Relaxed surfaces of ZrAlCo2 (Fm-3m)

Miller indices refer to the conventional cell with roughly a = 6.1 Å. A slab's termination, or an adsorbate's site, needn't be the most stable one. Unless it was free, the lattice is the bulk crystal's, which may come from another functional.

A (110) slab (6 Al, 12 Co and 6 Zr atoms), relaxed in r2SCAN:
24
Lattice="4.3427 0 0 0 5.9562 0 0 0 25.8567" pbc="T T F"
Zr 2.171 2.978 7.436
Al 2.171 0 7.554
Co 0 1.394 7.603
Co 0 4.562 7.603
Co 2.171 1.529 9.636
Al 0 2.978 9.619
Co 2.171 4.427 9.636
Zr 0 0 9.717
Al 2.171 0 11.846
Zr 2.171 2.978 11.836
Co 0 1.498 11.851
Co 0 4.458 11.851
Zr 0 0 14.021
Co 2.171 1.48 14.006
Al 0 2.978 14.011
Co 2.171 4.477 14.006
Zr 2.171 2.978 16.14
Al 2.171 0 16.237
Co 0 1.449 16.221
Co 0 4.508 16.221
Co 2.171 1.585 18.254
Al 0 2.978 18.302
Co 2.171 4.372 18.254
Zr 0 0 18.421

A (331) slab (16 Al, 32 Co and 16 Zr atoms, net moment 0.5 μB), relaxed in r2SCAN:
64
Lattice="4.3427 0 0 0 18.3888 0 0 0 26.2529" pbc="T T F"
Zr 2.171 2.26 7.641
Co 0 3.844 8.008
Co 2.171 13.125 8.024
Al 2.171 5.221 8.269
Al 0 14.474 8.352
Co 0 6.578 8.633
Co 2.171 15.836 8.609
Zr 2.171 8.159 8.835
Zr 0 17.424 8.812
Co 2.171 0.464 9.328
Co 0 9.678 9.331
Al 0 1.859 9.619
Al 2.171 11.071 9.638
Co 2.171 3.271 9.946
Co 0 12.453 9.854
Zr 0 4.747 10.368
Zr 2.171 13.944 10.359
Co 2.171 6.249 10.645
Co 0 15.469 10.664
Al 0 7.667 10.954
Al 2.171 16.853 10.966
Co 2.171 9.069 11.31
Co 0 18.269 11.303
Zr 2.171 1.341 11.731
Zr 0 10.54 11.722
Co 0 2.789 12.09
Co 2.171 11.972 12.093
Al 2.171 4.25 12.44
Al 0 13.445 12.412
Co 0 5.713 12.787
Co 2.171 14.91 12.792
Zr 2.171 7.142 13.121
Zr 0 16.339 13.132
Co 0 8.571 13.461
Co 2.171 17.768 13.466
Al 0 0.842 13.812
Al 2.171 10.035 13.841
Co 2.171 2.303 14.163
Co 0 11.509 14.16
Zr 0 3.751 14.522
Zr 2.171 12.941 14.531
Co 0 14.412 14.942
Co 2.171 5.212 14.95
Al 0 6.628 15.287
Al 2.171 15.814 15.299
Co 2.171 8.012 15.589
Co 0 17.232 15.608
Zr 2.171 0.345 15.885
Zr 0 9.537 15.894
Co 0 1.821 16.307
Co 2.171 11.028 16.399
Al 2.171 3.233 16.634
Al 0 12.41 16.615
Co 0 4.628 16.925
Co 2.171 13.803 16.922
Zr 2.171 6.057 17.441
Zr 0 15.322 17.418
Co 0 7.645 17.644
Co 2.171 16.903 17.62
Al 2.171 9.007 17.901
Al 0 18.26 17.984
Co 2.171 1.248 18.245
Co 0 10.356 18.229
Zr 0 2.832 18.612

A (111) slab (6 Al, 12 Co and 6 Zr atoms), relaxed in r2SCAN with the first 8 atoms held:
24
Lattice="4.3427 0 0 0 7.3713 0 0 0 24.6498" pbc="T T F"
Zr 2.171 1.127 11.009
Zr 0 4.813 11.009
Co 0 2.33 11.886
Co 2.171 6.016 11.886
Al 2.171 3.534 12.764
Al 0 7.219 12.764
Co 2.171 1.051 13.641
Co 0 4.737 13.641
Zr 2.171 3.623 7.565
Zr 0 7.309 7.565
Co 2.171 1.179 8.471
Co 0 4.865 8.471
Al 0 2.389 9.215
Al 2.171 6.075 9.215
Co 2.171 3.613 10.068
Co 0 7.298 10.068
Zr 0 2.26 14.523
Zr 2.171 5.946 14.523
Co 2.171 3.435 15.537
Co 0 7.121 15.537
Al 2.171 0.998 16.188
Al 0 4.684 16.188
Co 0 2.17 16.977
Co 2.171 5.856 16.977

A (221) slab (12 Al, 24 Co and 12 Zr atoms, net moment 0.3 μB), relaxed in r2SCAN:
48
Lattice="4.3427 0 0 0 12.6793 0 0 0 27.24" pbc="T T F"
Co 0 10.598 7.686
Zr 0 5.454 8.127
Al 2.171 11.915 8.153
Co 0 0.563 8.552
Co 2.171 7.011 8.629
Zr 2.171 2.124 8.934
Al 0 8.375 9.071
Co 2.171 9.739 9.43
Co 0 3.492 9.607
Al 2.171 4.85 10.051
Zr 0 11.169 10.088
Co 0 6.221 10.524
Co 2.171 12.657 10.553
Al 0 1.32 11.009
Zr 2.171 7.64 11.082
Co 2.171 2.697 11.5
Co 0 9.018 11.601
Zr 0 4.1 12.093
Al 2.171 10.449 12.077
Co 2.171 5.502 12.612
Co 0 11.852 12.614
Zr 2.171 0.576 13.101
Al 0 6.898 13.128
Co 0 1.964 13.614
Co 2.171 8.308 13.626
Al 2.171 3.373 14.112
Zr 0 9.695 14.139
Co 0 4.77 14.628
Co 2.171 11.099 14.626
Zr 2.171 6.172 15.147
Al 0 12.502 15.163
Co 2.171 1.253 15.639
Co 0 7.574 15.74
Zr 0 2.632 16.158
Al 2.171 8.951 16.231
Co 2.171 4.051 16.716
Co 0 10.294 16.687
Al 0 5.422 17.189
Zr 2.171 11.782 17.152
Co 2.171 6.779 17.633
Co 0 0.533 17.81
Al 2.171 1.897 18.169
Zr 0 8.147 18.306
Co 0 3.261 18.611
Co 2.171 9.708 18.688
Zr 2.171 4.818 19.113
Al 0 11.036 19.087
Co 2.171 12.353 19.554
